Relaxed point defects in AlAsO3 (Pnma)

Each is one defect in a periodic cell, named by the atoms that it adds and removes. Nearby atoms may have rearranged, and its site needn't be the most stable one. Unless it was free, the lattice is the bulk crystal's, which may come from another functional.

One interstitial As atom (Al16As17O48, charge +2, atomic moments summing to 0.6 μB), loosely relaxed in r2SCAN:
81
Lattice="0 0 9.7808 -5.5484 -7.268 4.8904 5.5484 -7.268 4.8904" pbc="T T T"
O -0.042 -1.833 2.947
O -1.741 -4.094 3.299
O 1.059 -4.101 4.102
As 0.622 -1.555 4.574
As -0.006 -5.509 4.784
Al -2.791 -3.716 4.888
Al 2.805 -3.711 4.891
Al 2.828 -7.229 4.959
O -1.08 -7.787 5.598
O -2.612 -5.499 5.588
O 2.999 -5.455 5.581
O 4.535 -7.539 5.836
O -1.083 -3.436 5.853
O -3.821 -7.755 6.427
O 1.687 -7.694 6.451
O 1.758 -3.241 6.495
O 0.23 -5.523 6.624
As -2.8 -9.106 7.097
As 2.594 -9.091 7.281
Al 0.013 -7.279 7.317
Al 0.123 -3.759 7.311
Al 0.026 -10.865 7.416
As 2.757 -5.5 7.43
As -2.795 -5.449 7.439
O -0.17 -1.814 7.534
O -0.258 -9.083 7.966
O -1.743 -11.33 8.112
O -1.711 -6.847 8.068
O 3.833 -6.819 8.176
O -1.721 -4.106 8.175
O -4.488 -7.117 8.92
O 1.054 -6.884 8.949
O 1.014 -4.108 8.946
O 1.073 -11.281 8.986
O -3.085 -9.148 9.092
As -0.032 -12.731 9.709
O 2.994 -9.082 9.691
Al -2.697 -7.182 9.741
Al 2.737 -7.194 9.749
As -0.056 -5.451 9.708
Al 2.64 -3.615 9.727
As 0.048 -9.076 9.797
Al -2.752 -3.682 9.845
As -0.492 -1.839 9.892
O -2.594 -5.46 10.433
O 2.947 -5.404 10.417
O -1.063 -10.447 10.509
O -1.072 -7.715 10.492
O 4.467 -7.458 10.742
O -1.028 -3.381 10.748
As 4.005 -9.085 11.249
O -3.823 -7.667 11.339
O 1.584 -10.516 11.391
O 1.569 -7.64 11.374
O 1.701 -3.197 11.355
O 0.211 -12.709 11.552
O 0.185 -5.465 11.559
Al -0.093 -10.945 12.131
As -2.77 -9.092 12.099
Al -0.124 -7.214 12.138
Al 0.013 -14.482 12.2
Al -5.432 -7.121 12.217
As 2.767 -5.466 12.327
As -2.819 -5.416 12.313
Al -0.002 -3.679 12.253
As 2.051 -9.067 12.427
O -0.356 -9.052 12.832
O -1.719 -11.358 12.983
O -1.773 -6.823 12.965
O 3.846 -6.815 13.078
O -4.494 -6.798 13.835
O 1.036 -11.238 13.875
O -3.064 -9.107 13.929
O 1.076 -6.882 13.889
O 3.247 -9.097 14.412
As 0.06 -9.017 14.635
Al -2.826 -7.294 14.622
As -0.233 -12.312 14.714
O -1.026 -10.583 15.356
O 1.679 -10.482 16.245
O 0.148 -12.585 16.493

O in place of one Al atom (Al15As16O49, charge +1), loosely relaxed in r2SCAN:
80
Lattice="0 0 9.7808 -5.5484 -7.268 4.8904 5.5484 -7.268 4.8904" pbc="T T T"
O -0.231 -1.922 3.073
O -1.739 -4.134 3.261
O 1.02 -4.072 4.138
As 0.329 -1.63 4.701
Al -2.647 -7.415 4.998
As -0.324 -5.049 5.021
Al 2.705 -3.677 4.972
O 4.242 -7.777 5.555
O 2.949 -5.45 5.55
O -0.895 -7.563 5.667
O -2.654 -5.377 5.713
O -1.018 -3.417 5.687
O 1.672 -7.642 6.465
O -3.101 -8.214 6.576
O 1.706 -3.216 6.603
O 0.132 -5.349 6.797
O -4.538 -6.262 7.078
As -2.442 -9.594 7.3
Al 0.018 -7.173 7.258
As 3.16 -8.67 7.376
As 2.671 -5.417 7.377
Al -0.02 -3.55 7.422
Al -0.04 -0.095 7.436
As -2.972 -5.263 7.477
O -0.579 -8.979 7.931
O 3.555 -6.977 8.139
O -1.801 -4.016 8.111
O -1.831 -11.251 8.163
O -2.042 -6.57 8.172
O -0.233 -1.818 8.154
O 1.023 -11.278 8.886
O 0.937 -6.839 8.945
O -2.921 -9.19 9.043
O 1.062 -4.08 9.043
O 2.66 -9.043 9.173
O -4.433 -7.122 9.331
As 0 -12.701 9.537
Al 2.74 -10.816 9.719
As -0.079 -5.39 9.676
Al 2.764 -3.654 9.747
As -0.072 -9.109 9.794
Al 2.593 -7.294 9.793
Al -2.686 -7.215 9.784
As -0.039 -1.689 10.062
O 2.949 -5.51 10.432
O -1.072 -7.73 10.509
O 4.559 -7.559 10.49
O -1.066 -10.472 10.561
O -2.514 -5.51 10.559
O -1.049 -3.2 10.594
O 1.711 -10.41 11.347
O 0.176 -12.515 11.386
O 1.686 -7.707 11.383
O 0.189 -5.478 11.519
O 1.776 -3.374 11.501
O -3.9 -7.779 11.638
As 2.804 -9.102 12.091
Al -0.037 -10.822 12.24
As -2.763 -9.073 12.177
Al -0.038 -7.26 12.189
As 2.623 -5.521 12.249
Al -0.019 -3.681 12.229
As -2.832 -5.497 12.347
O -0.159 -9.07 12.801
O -1.719 -6.86 13.026
O 3.757 -6.846 12.96
O -1.665 -11.397 13.064
O 1.413 -11.64 13.507
O 1.007 -7.106 13.808
O 2.494 -9.148 13.883
O -2.976 -9.141 13.969
O -4.47 -6.84 14.084
As 0.336 -8.693 14.6
Al 2.715 -7.232 14.571
As -0.199 -13.221 14.682
Al 2.751 -10.903 14.735
O -1.353 -10.373 15.761
O 1.626 -10.617 16.099
O 0.076 -12.839 16.479
Al 0.124 -10.991 16.903

O in place of one Al atom (Al15As16O49, charge +3), relaxed in r2SCAN:
80
Lattice="0 0 9.7808 -5.5484 -7.268 4.8904 5.5484 -7.268 4.8904" pbc="T T T"
O -0.337 -2.052 3.185
O -1.775 -4.186 3.289
O 1.039 -4.188 4.13
Al 2.784 -7.24 4.873
As -0.046 -5.414 4.878
Al 2.793 -3.667 4.936
As 0.001 -1.88 4.857
Al -2.623 -7.412 5.069
O 4.335 -7.793 5.478
O -0.862 -7.598 5.7
O 2.918 -5.459 5.659
O -1.034 -3.298 5.723
O -2.522 -5.575 5.799
O 1.595 -7.854 6.476
O 1.862 -3.443 6.539
O -3.128 -8.096 6.675
O 0.411 -5.444 6.739
As 2.843 -9.062 7.231
Al 0.14 -3.505 7.249
As -2.522 -9.565 7.345
Al 0.021 -7.284 7.351
As 2.554 -5.029 7.364
As -2.8 -5.693 7.495
O -0.468 -9.113 7.983
O -0.114 -1.838 7.985
O 3.054 -6.507 8.095
O -1.853 -11.23 8.206
O -1.585 -6.751 8.185
O -2.156 -4.234 8.164
O -3.898 -6.494 8.691
O 1.354 -4.258 8.748
O 1.112 -11.336 9.019
O 2.533 -9.052 9.033
O -2.901 -9.157 9.063
O 0.827 -6.89 9.057
As 0.154 -12.824 9.539
Al 2.621 -7.215 9.727
As -0.147 -5.477 9.698
Al 2.772 -10.828 9.782
As -0.016 -9.119 9.824
Al -2.713 -7.319 9.83
As -0.018 -1.692 9.976
O 4.448 -7.771 10.387
O 3.012 -5.474 10.482
O -2.508 -5.44 10.539
O -1.038 -3.223 10.521
O -1.037 -10.455 10.611
O -1.085 -7.721 10.575
O 1.745 -10.319 11.357
O 1.727 -7.659 11.398
O -3.856 -7.613 11.353
O 0.707 -12.479 11.546
O 0.146 -5.499 11.522
O 1.73 -3.309 11.469
Al 5.402 -7.296 11.99
As 2.816 -9.061 12.134
Al 0.026 -7.258 12.149
O -0.309 -13.266 12.216
Al 0.042 -10.718 12.173
As 2.667 -5.566 12.243
Al -0.072 -3.694 12.207
As -2.549 -8.748 12.314
As -2.932 -5.455 12.31
O -0.163 -8.987 12.791
O -1.757 -7.009 12.995
O 3.737 -6.892 12.966
O -1.719 -11.304 13.076
O 0.829 -11.339 13.786
O 1.025 -6.988 13.906
As 0.002 -12.915 14.019
O 2.422 -9.156 13.951
O -2.881 -9.082 14.045
O -4.279 -6.877 14.156
Al -2.741 -10.902 14.702
Al 2.684 -10.941 14.714
As 0.293 -8.791 14.663
O -1.382 -10.305 15.83
O 1.687 -10.535 16.307
O 0.036 -12.768 16.85
Al 0.009 -10.996 17.063

O in place of one Al atom (Al15As16O49, charge -1), loosely relaxed in r2SCAN:
80
Lattice="0 0 9.7808 -5.5484 -7.268 4.8904 5.5484 -7.268 4.8904" pbc="T T T"
O -0.267 -0.998 2.435
O -1.706 -4.124 3.276
O -0.122 -2.139 3.288
O 1.077 -4.136 4.104
As 0.014 -5.403 4.886
Al -2.753 -3.678 4.922
Al 2.524 -7.284 5.054
As -0.067 -1.753 5.169
O 4.28 -7.443 5.41
O -2.648 -5.453 5.498
O 2.824 -5.396 5.64
O -0.997 -7.713 5.707
O -1.074 -3.224 5.688
O -3.489 -7.526 6.524
O 1.874 -3.307 6.478
O 1.595 -7.811 6.563
O 0.467 -5.439 6.762
As 2.768 -9.095 7.241
As -2.622 -9.089 7.315
As -3.178 -5.824 7.26
Al -0.024 -7.361 7.4
As 2.435 -4.953 7.377
Al -0.122 -3.51 7.53
O 0.007 -1.746 7.717
O -0.172 -9.223 7.897
O -1.701 -11.355 8.06
O 3.071 -6.382 8.069
O -1.652 -6.924 8.228
O -1.695 -3.867 8.252
O 1.371 -4.167 8.69
O 1.011 -11.134 8.981
O 2.488 -9.079 9.034
O 0.865 -6.952 9.029
O -2.931 -9.107 9.133
O -4.232 -6.767 9.144
Al -2.715 -10.907 9.697
As 0.281 -9.508 9.671
Al 2.598 -7.144 9.689
Al -2.731 -3.619 9.71
As -0.257 -12.987 9.901
Al -2.695 -7.305 9.87
As -0.338 -5.83 9.852
O 4.331 -7.698 10.155
As -0.064 -1.56 10.392
O -1.037 -10.534 10.538
O 2.951 -5.399 10.486
O -2.471 -5.342 10.537
O -1.016 -7.411 10.659
O -0.983 -3.103 10.725
O 1.736 -10.391 11.406
O 1.684 -3.112 11.378
O 0.319 -12.648 11.547
O 1.734 -7.68 11.46
O -3.669 -7.649 11.499
O 0.207 -5.51 11.64
Al 0.032 -10.892 12.214
As 2.885 -9.051 12.172
As -2.621 -9.041 12.201
Al 0.063 -3.785 12.218
Al 0.045 -7.289 12.263
Al -5.317 -7.249 12.345
As 2.842 -5.566 12.292
As -2.784 -5.408 12.339
O 4.035 -6.807 12.722
O -0.194 -9.077 12.895
O -1.758 -11.219 12.953
O -1.685 -6.807 13.074
O 1.044 -11.347 13.84
O 1.005 -6.824 13.941
O -2.932 -9.031 13.999
O 2.533 -9.007 13.992
O -4.511 -6.787 13.969
As 0.042 -12.881 14.431
Al -2.674 -7.239 14.626
Al -2.782 -10.874 14.719
As 0.034 -9.141 14.757
O -1.081 -10.477 15.417
O 0.266 -12.751 16.299
O 1.77 -10.494 16.293
Al 0.026 -11.009 17.012

O in place of one Al atom (Al15As16O49, charge -3), loosely relaxed in r2SCAN:
80
Lattice="0 0 9.7808 -5.5484 -7.268 4.8904 5.5484 -7.268 4.8904" pbc="T T T"
O 0.653 -1.192 2.588
O -1.755 -4.036 3.216
O -0.259 -2.1 3.265
O 1.044 -4.139 4.139
As -0.051 -5.452 4.826
Al 2.748 -3.623 4.95
As 0.055 -1.811 5.159
O -2.609 -5.356 5.387
O 4.271 -7.713 5.526
O 2.938 -5.426 5.556
O -0.985 -7.727 5.666
O -1.038 -3.177 5.696
O -3.489 -7.326 6.325
O 1.668 -7.633 6.54
O 1.701 -3.321 6.582
O 0.107 -5.448 6.684
As -3.143 -5.769 7.138
Al -0.081 -7.301 7.335
As -3.026 -9.056 7.351
As 3.051 -8.558 7.429
As 2.606 -5.299 7.366
Al 0.008 -3.588 7.432
O -0.214 -9.135 7.961
O -0.124 -1.746 8.02
O -1.737 -11.344 8.091
O 3.539 -6.994 8.221
O -1.703 -6.946 8.185
O -1.738 -3.733 8.156
O 1.022 -11.301 8.941
O 0.969 -6.826 9.008
O 1.07 -4.087 9.013
O -2.947 -9.137 9.244
O 2.616 -9.044 9.209
O -4.226 -6.74 9.189
As -0.069 -5.457 9.645
As -0.036 -12.715 9.728
Al 2.762 -10.849 9.738
Al -2.756 -3.611 9.745
As 0.042 -9.134 9.819
Al -2.629 -7.237 9.815
Al 2.746 -3.632 9.818
Al 2.67 -7.274 9.932
As -0.028 -1.633 9.998
O -2.473 -5.362 10.436
O 2.986 -5.45 10.458
O -1.041 -10.466 10.565
O -1.022 -7.749 10.59
O 4.537 -7.704 10.592
O -1.02 -3.106 10.623
O 1.759 -10.437 11.426
O 1.664 -7.636 11.435
O 1.654 -3.318 11.429
O 0.385 -12.565 11.461
O -3.793 -7.699 11.513
O 0.125 -5.492 11.501
As -3.057 -5.061 12.133
Al 0.035 -10.896 12.229
As -2.626 -8.896 12.24
Al 0.029 -7.304 12.218
Al -0.063 -3.773 12.159
As 2.978 -9.333 12.256
As 2.727 -5.452 12.3
O -0.166 -9.151 12.946
O -1.712 -11.397 12.983
O -1.67 -7.08 12.982
O 3.809 -6.789 12.97
O 1.027 -11.384 13.829
O -4.53 -6.772 13.852
O 1.022 -6.836 13.887
O -2.967 -9.08 14.032
O 2.486 -9.101 14.003
As 0.053 -12.877 14.449
Al -2.655 -7.189 14.501
Al 2.68 -7.264 14.591
As 0.03 -9.133 14.792
O -1.116 -10.451 15.45
O 1.748 -10.752 16.288
O 0.144 -12.747 16.387
Al -0.066 -10.924 17.051
Al 0.017 -14.498 17.154

O in place of one Al atom (Al15As16O49, charge -5), loosely relaxed in r2SCAN:
80
Lattice="0 0 9.7808 -5.5484 -7.268 4.8904 5.5484 -7.268 4.8904" pbc="T T T"
O -1.78 -4.084 3.181
O -0.416 -1.98 3.237
O 1.024 -4.072 4.113
As -0.104 -5.415 4.822
Al -2.758 -3.682 4.877
As 0.041 -1.785 4.967
O -2.668 -5.466 5.355
O 2.941 -5.381 5.525
O -0.964 -7.756 5.616
O 4.19 -7.733 5.597
O -1.017 -3.205 5.711
O -3.489 -7.633 6.363
O 1.662 -7.562 6.452
O 1.689 -3.266 6.6
O 0.13 -5.417 6.68
As -3.656 -5.97 7.141
As -2.559 -9.031 7.311
Al 0.034 -7.282 7.279
As 2.655 -5.363 7.337
Al -0.066 -3.603 7.398
As 3.193 -8.663 7.51
O -0.067 -9.183 7.884
O -1.801 -11.267 8.103
O -1.563 -7.108 8.125
O -1.781 -3.774 8.129
O -0.259 -1.784 8.182
O 3.451 -7.038 8.26
O 1.086 -11.269 8.863
O 1.017 -6.829 9.005
O 1.099 -4.068 9.028
O -2.929 -9.079 9.113
O 2.67 -9.097 9.26
As -0.01 -12.657 9.484
As -0.006 -5.424 9.645
Al -2.785 -10.871 9.746
Al -2.382 -7.146 9.682
Al -2.787 -3.67 9.686
As 0.12 -9.139 9.764
O -4.057 -6.779 9.751
Al 2.716 -3.612 9.895
Al 2.66 -7.297 9.96
As -0.075 -1.613 10.045
O -2.281 -5.336 10.422
O -1.039 -10.397 10.49
O 2.957 -5.436 10.464
O -0.961 -7.729 10.604
O 4.505 -7.735 10.605
O -1.025 -3.104 10.617
O 0.507 -12.323 11.147
O 1.78 -10.376 11.388
O 1.641 -7.614 11.438
O 0.199 -5.396 11.474
O 1.694 -3.132 11.472
O -3.996 -7.894 11.813
As -3.015 -5.166 12.083
Al 0.049 -10.844 12.161
As -2.79 -9.048 12.188
Al -0.004 -7.276 12.215
Al -0.037 -3.632 12.189
As 2.993 -9.35 12.262
Al 5.463 -7.272 12.306
As 2.71 -5.469 12.309
O 0.278 -13.935 12.676
O -1.612 -11.495 12.879
O -0.185 -9.143 12.927
O -1.644 -6.968 12.992
O 3.687 -6.863 13.038
O 1.048 -11.46 13.646
O 0.991 -6.788 13.85
O -2.942 -9.152 14.03
O 2.45 -9.147 13.995
O -4.557 -6.833 13.967
As 0.097 -13.091 14.216
Al -2.643 -7.207 14.495
Al 2.61 -7.301 14.628
As 0.045 -9.166 14.754
O -1.082 -10.514 15.403
O 1.726 -10.895 16.155
O -0.014 -12.791 16.787
Al -0.004 -11.012 16.977

O in place of one Al atom (Al15As16O49, charge +2, atomic moments summing to 0.9 μB), loosely relaxed in r2SCAN:
80
Lattice="0 0 9.7808 -5.5484 -7.268 4.8904 5.5484 -7.268 4.8904" pbc="T T T"
O -0.324 -2.053 3.16
O -1.762 -4.193 3.273
O 1.066 -4.159 4.138
As 0.048 -1.833 4.817
Al 2.777 -7.217 4.878
As -0.058 -5.338 4.898
Al 2.788 -3.66 4.929
Al -2.591 -7.387 5.062
O 4.335 -7.754 5.467
O -0.854 -7.59 5.702
O -2.433 -5.46 5.71
O 2.895 -5.421 5.673
O -0.995 -3.272 5.676
O 1.588 -7.846 6.47
O 1.815 -3.381 6.557
O -3.095 -8.107 6.656
O 0.424 -5.433 6.749
As 2.823 -9.067 7.227
As -2.501 -9.563 7.324
Al -0.005 -7.277 7.347
Al -0.041 -3.525 7.348
As 2.495 -5 7.391
As -2.759 -5.486 7.457
O -0.473 -9.106 7.975
O -0.135 -1.792 8.022
O 3.005 -6.482 8.099
O -1.765 -4.082 8.122
O -1.837 -11.275 8.191
O -1.625 -6.7 8.195
O 1.361 -4.254 8.741
O 1.084 -11.347 9
O -2.871 -9.186 9.046
O 2.522 -9.076 9.029
O 0.816 -6.936 9.04
O -4.201 -6.813 8.983
As 0.127 -12.826 9.575
Al 2.614 -7.213 9.719
Al 2.793 -10.876 9.768
As -0.016 -9.12 9.812
Al -2.734 -7.316 9.8
As -0.203 -5.579 9.754
Al -2.775 -3.651 9.815
As 0.004 -1.645 9.984
O 4.434 -7.759 10.373
O 2.966 -5.479 10.494
O -2.494 -5.45 10.502
O -1.015 -3.217 10.548
O -1.056 -10.43 10.591
O -1.08 -7.677 10.553
O 1.776 -10.379 11.372
O 1.706 -7.687 11.385
O 0.506 -12.443 11.468
O -3.846 -7.694 11.47
O 1.736 -3.318 11.467
O 0.134 -5.521 11.576
Al 5.364 -7.296 11.979
As 2.806 -9.059 12.116
O -0.315 -13.323 12.211
Al 0.018 -10.73 12.194
Al 0 -7.275 12.183
Al -0.067 -3.687 12.184
As -2.647 -8.868 12.276
As -2.876 -5.519 12.326
As 2.651 -5.542 12.258
O -0.135 -9.006 12.793
O 3.731 -6.873 12.947
O -1.724 -11.271 13.039
O -1.727 -6.947 13.019
O 0.995 -11.416 13.733
O 2.455 -9.166 13.95
O 1.038 -7.044 13.905
O -2.92 -9.086 14.031
As 0.026 -12.951 14.095
O -4.256 -6.845 14.244
As 0.335 -8.767 14.646
Al -2.742 -10.92 14.698
O -1.38 -10.324 15.822
O 1.711 -10.512 16.3
O 0.067 -12.79 16.707
Al 0.037 -11.042 17.042

O in place of one Al atom (Al15As16O49, charge -2, atomic moments summing to 0.9 μB), loosely relaxed in r2SCAN:
80
Lattice="0 0 9.7808 -5.5484 -7.268 4.8904 5.5484 -7.268 4.8904" pbc="T T T"
O 0.294 -1.16 2.54
O -1.777 -4.092 3.249
O -0.466 -2.145 3.298
O 1.087 -4.087 4.191
Al 2.673 -7.251 4.939
As -0.02 -5.405 4.852
As -0.043 -1.812 5.101
O -2.748 -5.356 5.333
O -1.017 -7.652 5.595
O 4.409 -7.412 5.557
O -1.152 -3.157 5.64
O 2.903 -5.407 5.65
O -3.524 -7.39 6.365
O 1.659 -7.688 6.493
O 1.749 -3.151 6.55
O 0.219 -5.406 6.677
As -3.352 -5.781 7.042
As 2.775 -8.985 7.208
Al -0.033 -7.335 7.312
As -2.373 -9.402 7.502
As 2.677 -5.308 7.506
Al 0.136 -3.654 7.517
O -0.218 -9.125 7.619
O -0.248 -1.764 7.738
O -1.756 -11.029 8.15
O 3.453 -6.723 8.139
O -1.653 -3.715 8.235
O -1.516 -6.845 8.353
O 1.28 -4.101 8.821
O 0.938 -11.082 8.855
O 0.961 -6.914 8.89
O 2.482 -9.058 9.047
O -4.214 -6.707 9.154
O -2.828 -9.1 9.281
Al 2.747 -10.871 9.715
Al 2.64 -7.256 9.724
As -0.348 -5.936 9.703
Al -2.737 -10.904 9.842
As 0.3 -9.63 9.825
Al -2.68 -7.312 9.822
Al -2.732 -3.61 9.816
Al 2.69 -3.615 9.836
As -0.301 -13.097 9.861
O 4.433 -7.687 10.427
O 2.926 -5.459 10.383
O -2.459 -5.311 10.531
As 0.145 -1.619 10.492
O -1.032 -10.583 10.684
O -1.007 -7.402 10.67
O -0.909 -3.064 10.781
O 1.48 -10.365 11.137
O 1.723 -7.388 11.391
O 1.664 -3.221 11.393
O -3.813 -7.668 11.488
O 0.344 -12.68 11.563
O 0.156 -5.491 11.793
As -2.742 -9.039 12.137
As 2.452 -5.798 12.093
Al 0.014 -10.88 12.245
Al -0.032 -7.261 12.251
As -2.822 -5.393 12.328
Al 0.04 -3.797 12.252
As 3.428 -9.27 12.487
O -0.202 -9.052 12.903
O 3.824 -6.879 12.913
O -1.719 -11.344 13.004
O -1.768 -6.808 13.019
O 1.082 -11.298 13.823
O -4.617 -6.807 13.83
O -2.994 -9.035 13.944
O 1.073 -6.828 13.909
O 2.767 -9.044 14.182
As 0.064 -12.846 14.436
Al -2.705 -7.243 14.557
As 0.008 -9.079 14.753
O -1.149 -10.441 15.391
O 0.162 -12.694 16.336
O 1.797 -10.444 16.276
Al 0.03 -10.921 17.004
Al 0.03 -14.454 17.1

O in place of one Al atom (Al15As16O49, charge -4, atomic moments summing to 0.8 μB), loosely relaxed in r2SCAN:
80
Lattice="0 0 9.7808 -5.5484 -7.268 4.8904 5.5484 -7.268 4.8904" pbc="T T T"
O 0.767 -1.967 1.966
Al -0.222 -3.546 2.575
O -1.852 -4.141 3.264
O -0.828 -1.982 3.504
O 0.992 -4.07 3.99
Al -2.688 -7.179 4.831
As -0.055 -5.46 4.8
As -0.085 -1.788 5.116
O -2.616 -5.378 5.437
O 2.936 -5.42 5.425
O -0.976 -7.69 5.699
O -1.095 -3.243 5.724
O 4.156 -7.794 5.983
O 1.79 -3.525 6.435
O -3.525 -7.301 6.47
O 1.684 -7.642 6.574
O 0.127 -5.451 6.66
As -2.957 -9.056 7.189
As -3.141 -5.717 7.213
As 2.499 -5.092 7.186
Al -0.043 -7.282 7.374
Al 0.008 -3.557 7.355
O 0.134 -1.812 7.538
As 3.125 -8.474 7.569
O -0.211 -9.117 7.981
O -1.652 -11.345 8.128
O -1.672 -6.893 8.204
O -1.683 -3.659 8.226
O 3.497 -6.995 8.356
O 1.01 -11.329 8.958
O 0.92 -6.784 9.041
O 1.113 -4.051 8.951
O -2.986 -9.113 9.058
O -4.271 -6.771 9.058
O 2.445 -9.067 9.252
As -0.015 -12.738 9.728
Al -2.754 -10.866 9.706
As -0.054 -5.374 9.682
Al 2.742 -10.862 9.773
As 0.033 -9.116 9.842
Al -2.667 -7.224 9.779
Al 2.645 -7.277 9.961
As -0.145 -1.672 10.195
O 3.049 -5.52 10.362
O -2.515 -5.353 10.402
O -1.073 -10.432 10.548
O -1.079 -7.742 10.634
O 4.489 -7.681 10.623
O -1.12 -3.124 10.756
O -3.685 -7.579 11.394
O 1.651 -7.638 11.444
O 2.113 -3.678 11.356
O 0.406 -12.534 11.478
O 1.772 -10.424 11.466
O 0.14 -5.421 11.552
As 2.656 -5.222 12.122
As -3.121 -5.104 12.115
Al 0.045 -10.866 12.24
Al 0.074 -7.261 12.219
As 3.033 -9.297 12.302
As -2.57 -8.691 12.303
Al 5.518 -7.302 12.29
O -0.158 -9.112 12.947
O -1.7 -11.316 12.963
O -1.703 -7.116 13.023
O 3.964 -7.037 13.217
O 1.034 -11.37 13.835
O -4.476 -6.795 13.888
O 1.036 -6.805 13.892
O 2.516 -9.096 14.061
O -2.959 -9.023 14.147
As 0.027 -12.896 14.437
Al -2.651 -10.926 14.572
Al 2.767 -7.238 14.591
Al 2.758 -10.876 14.657
As 0.079 -9.084 14.799
O -0.997 -10.455 15.418
O 1.729 -10.755 16.31
O 0.123 -12.778 16.387
Al -0.041 -10.916 17.057

O in place of one As atom (Al16As15O49, charge +1, atomic moments summing to 1.8 μB), loosely relaxed in r2SCAN:
80
Lattice="0 0 9.7808 -5.5484 -7.268 4.8904 5.5484 -7.268 4.8904" pbc="T T T"
Al 0.008 -3.661 2.467
O -0.193 -1.847 3.039
O -1.796 -4.101 3.17
O 1.051 -4.049 4.108
As -0.03 -5.377 4.831
Al 2.725 -7.204 4.897
Al -2.73 -3.601 4.885
As 0.21 -1.558 4.858
O 2.961 -5.365 5.549
O -2.611 -5.564 5.586
O -0.442 -8.071 5.657
O 4.421 -7.728 5.652
O -1.107 -3.329 5.705
O -3.829 -7.718 6.494
O 1.87 -7.559 6.603
O 1.718 -3.253 6.615
O 0.238 -5.466 6.66
As -2.725 -9.08 7.196
Al -0.138 -3.621 7.244
Al 0.129 -7.341 7.285
As 2.624 -5.28 7.35
Al -0.05 -10.735 7.411
As 3.082 -8.698 7.427
Al -5.47 -7.21 7.372
As -2.801 -5.519 7.423
Al -0.091 -0.167 7.401
O -1.68 -6.857 7.996
O -1.691 -11.319 8.101
O -0.203 -9.035 8.12
O 3.856 -7.038 8.138
O -1.79 -4.11 8.127
O -0.275 -1.894 8.072
O 1.082 -11.325 8.941
O -4.525 -7.179 8.98
O 1.109 -6.824 9.047
O -2.923 -9.12 9.063
O 1.091 -4.113 9.057
O 2.648 -9.011 9.206
As -0.067 -12.664 9.685
Al -2.76 -10.879 9.728
Al -2.793 -7.285 9.741
As 0.007 -5.478 9.688
As 0.018 -9.01 9.939
Al 2.854 -7.229 9.851
As -0.052 -1.885 9.912
O -2.656 -5.452 10.438
O 3.049 -5.466 10.475
O -1.157 -3.205 10.529
O -1.048 -10.463 10.56
O -1.116 -7.68 10.565
O 4.528 -7.731 10.656
O 1.691 -10.469 11.387
O 0.186 -12.736 11.535
O -3.893 -7.777 11.475
O 1.708 -7.684 11.508
O 1.756 -3.207 11.463
O 0.17 -5.45 11.568
As 2.7 -9.106 12.128
Al -0.026 -10.958 12.204
As -2.752 -9.103 12.174
As -2.82 -5.461 12.285
As 2.74 -5.442 12.293
Al 0.017 -7.231 12.353
O -1.716 -11.36 13.018
O -0.173 -9.059 12.98
O -1.805 -6.839 13.03
O 3.818 -6.812 13.028
O 0.964 -11.046 13.792
O -4.595 -6.834 13.843
O 1.089 -6.701 13.877
O -2.992 -9.079 14.012
O 2.321 -9.01 14.053
Al 2.716 -10.917 14.632
Al -2.982 -7.272 14.601
Al -2.726 -10.944 14.682
As 0.253 -9.537 14.683
O 0.085 -12.735 15.199
O -1.05 -10.502 15.451
O 1.347 -10.257 16.041
O 0.162 -12.736 16.495

O in place of one As atom (Al16As15O49, charge +3, atomic moments summing to 1.7 μB), loosely relaxed in r2SCAN:
80
Lattice="0 0 9.7808 -5.5484 -7.268 4.8904 5.5484 -7.268 4.8904" pbc="T T T"
Al 0.107 -3.648 2.559
O -0.2 -1.785 3.105
O -1.728 -4.045 3.191
O 1.024 -4.027 4.173
Al 2.761 -7.153 4.933
As -0.045 -5.423 4.871
As -0.065 -1.834 5.002
O -2.68 -5.583 5.634
O 3.036 -5.377 5.621
O -0.391 -8.037 5.702
O 4.452 -7.715 5.682
O -1.104 -3.227 5.717
O -3.724 -7.693 6.461
O 1.772 -3.168 6.554
O 1.925 -7.62 6.658
O 0.269 -5.421 6.677
As 2.883 -9.058 7.248
As -2.647 -9.153 7.276
Al 0.196 -7.311 7.313
Al 0.17 -3.635 7.316
Al -0.083 -10.87 7.364
As -2.842 -5.92 7.36
As 2.837 -5.442 7.466
O -1.576 -6.957 7.924
O -2.297 -4.422 8.034
O -0.258 -1.913 8.021
O -1.747 -11.287 8.154
O -0.159 -9.086 8.166
O 3.99 -6.752 8.17
O -4.011 -6.568 8.557
O 1.083 -11.34 8.982
O 1.082 -6.827 9.043
O 1.057 -4.074 9.026
O -2.967 -9.068 9.112
O 2.583 -9.026 9.07
As -0.013 -12.688 9.677
As -0.028 -5.447 9.679
Al -2.783 -10.883 9.795
Al 2.739 -10.834 9.8
Al 2.855 -7.198 9.751
As -0.015 -9.028 9.926
Al -2.866 -7.303 9.886
As -0.127 -1.929 9.88
O -1.326 -3.203 10.271
O -2.596 -5.517 10.523
O 3.039 -5.441 10.453
O -0.988 -10.405 10.571
O 4.384 -7.826 10.645
O -1.039 -7.689 10.565
O 1.589 -10.281 11.29
O -3.89 -7.719 11.447
O 0.367 -12.69 11.515
O 1.656 -7.677 11.474
O 0.166 -5.398 11.533
O 1.76 -3.184 11.49
Al 0.023 -14.483 12.207
Al -0.005 -10.921 12.229
As -2.715 -9.079 12.161
As 2.641 -9.011 12.222
Al 5.456 -7.364 12.254
As -2.799 -5.431 12.339
As 2.723 -5.443 12.275
Al 0.006 -7.2 12.358
O -1.678 -11.313 12.992
O -0.208 -8.997 12.98
O 3.761 -6.849 13.04
O -1.778 -6.829 13.053
O 0.932 -10.96 13.806
O -4.596 -6.863 13.848
O 1.084 -6.639 13.899
O -3.001 -9.103 13.978
O 2.164 -8.897 14.112
Al -2.982 -7.329 14.533
Al 2.594 -11.134 14.576
Al -2.682 -10.927 14.657
As 0.27 -9.463 14.654
O 0.148 -12.866 15.27
O -1.019 -10.462 15.463
O 1.407 -10.289 16.128
O 0.038 -12.766 16.617
